Relaxed structures from a DFT study of one Cs atom on free-standing monolayer 1H-MoSe2 with two Se vacancies, one in each face and as close as they can be

They can include metastable forms and reference structures, such as a clean host or a free molecule. Learned potentials proposed many of the starting structures, and made any amorphous part.

A slab (CsMo27Se52, net moment 1 μB), relaxed in r2SCAN+rVV10:
80
Lattice="14.8664 8.5831 0 -14.8664 8.5831 0 0 0 17" pbc="T T F"
Se 1.568 2.742 5.808
Se -1.615 2.805 5.787
Se -4.945 2.882 5.797
Se 4.924 2.868 5.8
Se -3.301 5.726 5.799
Se -0.004 5.723 5.797
Se 3.284 5.698 5.803
Se 6.611 5.743 5.802
Se -9.932 5.754 5.796
Se -6.615 5.752 5.8
Se 9.948 5.769 5.799
Se -11.724 8.605 5.804
Se -8.31 8.615 5.803
Se -4.963 8.617 5.803
Se -1.656 8.607 5.8
Se 1.652 8.599 5.8
Se 4.958 8.597 5.803
Se 8.301 8.613 5.801
Se 11.71 8.637 5.814
Se -6.609 11.474 5.802
Se -3.277 11.504 5.801
Se 0.002 11.481 5.797
Se 3.287 11.482 5.799
Se 6.605 11.466 5.8
Se -1.551 14.446 5.814
Se 1.603 14.404 5.784
Mo 1.367 0.8 7.448
Mo -1.41 0.942 7.441
Mo 11.617 6.733 7.45
Mo 0.099 15.519 7.439
Mo -6.605 3.838 7.454
Mo -3.292 3.809 7.454
Mo -0.018 3.803 7.452
Mo 3.265 3.775 7.456
Mo 6.593 3.831 7.455
Mo -11.601 6.703 7.452
Mo -8.28 6.703 7.454
Mo -4.954 6.698 7.454
Mo -1.652 6.688 7.454
Mo 1.643 6.68 7.454
Mo 4.944 6.679 7.455
Mo 8.282 6.703 7.453
Mo -9.986 9.559 7.456
Mo -6.631 9.563 7.454
Mo -3.301 9.581 7.454
Mo 0 9.564 7.454
Mo 3.302 9.564 7.454
Mo 6.624 9.554 7.454
Mo 9.967 9.574 7.454
Mo -4.942 12.442 7.453
Mo 1.632 12.45 7.453
Mo 4.945 12.428 7.453
Mo -1.612 12.467 7.453
Se 1.566 2.742 9.095
Se -1.613 2.801 9.112
Se -4.948 2.883 9.11
Se 4.928 2.87 9.11
Se -3.301 5.728 9.108
Se -0.004 5.724 9.109
Se 3.284 5.701 9.106
Se 6.612 5.745 9.106
Se -9.931 5.753 9.108
Se -6.615 5.752 9.107
Se 9.949 5.769 9.104
Se -11.725 8.602 9.099
Se -8.308 8.614 9.105
Se -4.962 8.617 9.104
Se -1.656 8.607 9.107
Se 1.652 8.599 9.107
Se 4.958 8.598 9.104
Se 8.301 8.612 9.106
Se 11.715 8.638 9.083
Se -6.607 11.474 9.106
Se -3.278 11.505 9.105
Se 0.002 11.478 9.11
Se 3.288 11.482 9.108
Se 6.604 11.466 9.107
Se 1.598 14.409 9.113
Se -1.546 14.452 9.081
Cs -0.01 0.006 11.216

A slab (CsMo27Se52, net moment 1 μB), relaxed in r2SCAN+rVV10:
80
Lattice="14.8664 8.5831 0 -14.8664 8.5831 0 0 0 17" pbc="T T F"
Cs -0.001 0.068 6.028
Se -1.571 2.98 7.544
Se 1.568 2.98 7.544
Se -3.26 5.881 7.494
Se -0.001 5.907 7.538
Se 3.257 5.881 7.494
Se -11.45 8.435 7.522
Se -8.096 8.422 7.495
Se 8.093 8.422 7.495
Se 11.447 8.435 7.522
Se -1.694 14.301 7.522
Se 1.692 14.301 7.522
Se -6.492 5.602 7.573
Se 6.489 5.602 7.573
Se -4.927 8.592 7.586
Se 4.924 8.592 7.585
Se -1.642 8.698 7.564
Se 1.639 8.698 7.565
Se -6.697 11.386 7.575
Se 6.695 11.386 7.575
Se -3.354 11.459 7.569
Se -0.001 11.524 7.601
Se 3.351 11.459 7.569
Se -5.046 14.232 7.601
Se 5.043 14.232 7.601
Se -10.11 11.29 7.663
Se 10.107 11.29 7.663
Mo -3.16 4.122 9.225
Mo -0.001 4.062 9.221
Mo 3.158 4.122 9.225
Mo -8.116 6.581 9.234
Mo 8.113 6.581 9.234
Mo -4.9 6.669 9.234
Mo 4.898 6.669 9.234
Mo -1.653 6.81 9.231
Mo 1.65 6.81 9.231
Mo -9.672 9.197 9.229
Mo 9.67 9.197 9.228
Mo -6.605 9.483 9.236
Mo 6.603 9.483 9.236
Mo -3.298 9.581 9.237
Mo -0.001 9.623 9.236
Mo 3.296 9.581 9.237
Mo -12.021 10.178 9.222
Mo 12.018 10.178 9.222
Mo -8.371 12.293 9.233
Mo -5.041 12.33 9.236
Mo 5.038 12.33 9.236
Mo 8.368 12.293 9.233
Mo -1.723 12.435 9.235
Mo 1.72 12.435 9.235
Mo -0.001 14.991 9.243
Mo -3.332 15.162 9.232
Mo 3.329 15.162 9.233
Se -10.121 11.286 10.795
Se 10.119 11.286 10.795
Se -1.56 2.958 10.889
Se 1.557 2.958 10.89
Se -6.491 5.601 10.896
Se 6.489 5.601 10.896
Se -0.001 5.893 10.916
Se -11.47 8.442 10.924
Se 11.467 8.442 10.924
Se -4.927 8.589 10.888
Se 4.925 8.589 10.888
Se -1.641 8.693 10.906
Se 1.638 8.693 10.906
Se -6.7 11.387 10.897
Se 6.698 11.387 10.897
Se -3.352 11.461 10.905
Se -0.001 11.528 10.871
Se 3.349 11.461 10.905
Se -5.042 14.237 10.867
Se 5.04 14.237 10.868
Se -1.693 14.308 10.949
Se 1.69 14.308 10.949
Se -3.255 5.869 10.967
Se 3.253 5.869 10.967
Se -8.107 8.425 10.972
Se 8.105 8.425 10.972
